Relaxed crystal structures

MgPdTeO6 (P312), relaxed in r2SCAN:
{"group": "P312", "cell": {"a": 5.08, "c": 4.522}, "sites": [["Mg", "1a", 0, 0, 0], ["Pd", "1d", "1/3", "2/3", 0.5], ["Te", "1f", "2/3", "1/3", 0.5], ["O", "6l", 0.3549, 0.0087, 0.2654]]}

MgPdTeO6 (P312), relaxed in HSE06:
{"group": "P312", "cell": {"a": 5.058, "c": 4.541}, "sites": [["Mg", "1a", 0, 0, 0], ["Pd", "1d", "1/3", "2/3", 0.5], ["Te", "1f", "2/3", "1/3", 0.5], ["O", "6l", 0.3558, 0.0076, 0.2688]]}

MgPdTeO6 (P42nm), relaxed in r2SCAN:
{"group": "P4_2nm", "cell": {"a": 4.598, "c": 9.191}, "sites": [["Mg", "2a", 0, 0, 0], ["Pd", "2a", 0, 0, 0.3308], ["Te", "2a", 0, 0, 0.6668], ["O", "4c", 0.3116, 0.3116, 0.003], ["O", "4c", 0.3069, 0.3069, 0.3263], ["O", "4c", 0.2986, 0.2986, 0.6652]]}

MgPdUO6 (P312), relaxed in r2SCAN:
{"group": "P312", "cell": {"a": 5.222, "c": 4.596}, "sites": [["Mg", "1a", 0, 0, 0], ["Pd", "1d", "1/3", "2/3", 0.5], ["U", "1f", "2/3", "1/3", 0.5], ["O", "6l", 0.3339, -0.0097, 0.2609]]}

MgPdTeO6 (P-31c), relaxed in r2SCAN:
{"group": "P-31c", "cell": {"a": 5.081, "c": 9.034}, "sites": [["Mg", "2b", 0, 0, 0], ["Pd", "2c", "1/3", "2/3", 0.25], ["Te", "2d", "2/3", "1/3", 0.25], ["O", "12i", 0.0089, 0.3551, 0.6326]]}

MgPdTeO6 (P312), relaxed in r2SCANh:
{"group": "P312", "cell": {"a": 5.058, "c": 4.509}, "sites": [["Mg", "1a", 0, 0, 0], ["Pd", "1d", "1/3", "2/3", 0.5], ["Te", "1f", "2/3", "1/3", 0.5], ["O", "6l", 0.3552, 0.0086, 0.2666]]}

MgPdTeO6 (Pnc2), relaxed in r2SCAN:
{"group": "Pnc2", "cell": {"a": 5.083, "b": 4.512, "c": 16.733}, "sites": [["Mg", "2a", 0, 0, 0.055], ["Mg", "2b", 0.5, 0, 0.283], ["Pd", "2a", 0, 0, 0.7192], ["Pd", "2b", 0.5, 0, 0.955], ["Te", "2a", 0, 0, 0.3847], ["Te", "2b", 0.5, 0, 0.6202], ["O", "4c", 0.1809, 0.2724, 0.1333], ["O", "4c", 0.165, 0.2546, 0.4646], ["O", "4c", 0.1685, 0.2643, 0.8016], ["O", "4c", 0.6695, 0.2714, 0.2038], ["O", "4c", 0.6607, 0.259, 0.5426], ["O", "4c", 0.6818, 0.2656, 0.8746]]}

MgPdTeO6 (P321), relaxed in r2SCAN:
{"group": "P321", "cell": {"a": 8.625, "c": 4.482}, "sites": [["Mg", "3f", 0.6959, 0, 0.5], ["Pd", "3e", 0.3543, 0, 0], ["Te", "1a", 0, 0, 0], ["Te", "2d", "1/3", "2/3", 0.5117], ["O", "6g", 0.125, 0.9097, 0.7688], ["O", "6g", 0.4187, 0.5368, 0.7494], ["O", "6g", 0.2337, 0.7831, 0.272]]}

MgPdTeO6 (P321), relaxed in r2SCAN:
{"group": "P321", "cell": {"a": 8.631, "c": 4.581}, "sites": [["Pd", "3f", 0.6913, 0, 0.5], ["Mg", "3e", 0.3612, 0, 0], ["Te", "1a", 0, 0, 0], ["Te", "2d", "1/3", "2/3", 0.5092], ["O", "6g", 0.1204, 0.905, 0.7682], ["O", "6g", 0.4109, 0.531, 0.7416], ["O", "6g", 0.2305, 0.7798, 0.2811]]}
